Relaxed crystal structures

LiN (Immm), relaxed in r2SCAN:
{"group": "Immm", "cell": {"a": 3.048, "b": 4.408, "c": 10.642}, "sites": [["Li", "2a", 0, 0, 0], ["Li", "2c", 0.5, 0.5, 0], ["Li", "4i", 0, 0, 0.2476], ["N", "8l", 0, 0.357, 0.1225]]}

LiN (Immm), relaxed in r2SCAN:
{"group": "Immm", "cell": {"a": 3.027, "b": 4.42, "c": 5.381}, "sites": [["Li", "4j", 0.5, 0, 0.2531], ["N", "4g", 0, 0.1436, 0]]}

LiN (Pmmm), relaxed in r2SCAN:
{"group": "Pmmm", "cell": {"a": 3.023, "b": 4.372, "c": 2.735}, "sites": [["Li", "1a", 0, 0, 0], ["Li", "1f", 0.5, 0.5, 0], ["N", "2n", 0, 0.3568, 0.5]]}

LiN (P4/mbm), relaxed in r2SCAN:
{"group": "P4/mbm", "cell": {"a": 5.24, "c": 2.721}, "sites": [["Li", "4h", 0.2958, 0.7958, 0.5], ["N", "4g", 0.0843, 0.5843, 0]]}

LiN (Immm), relaxed in r2SCAN:
{"group": "Immm", "cell": {"a": 3.02, "b": 4.397, "c": 16.233}, "sites": [["Li", "4i", 0, 0, 0.0828], ["Li", "4i", 0, 0, 0.4157], ["Li", "4i", 0, 0, 0.2482], ["N", "4g", 0, 0.3577, 0], ["N", "8l", 0, 0.3567, 0.1672]]}

LiN (P6/m), relaxed in r2SCAN:
{"group": "P6/m", "cell": {"a": 7.237, "c": 2.737}, "sites": [["Li", "6k", 0.4357, 0.2659, 0.5], ["N", "6j", 0.4724, 0.0691, 0]]}
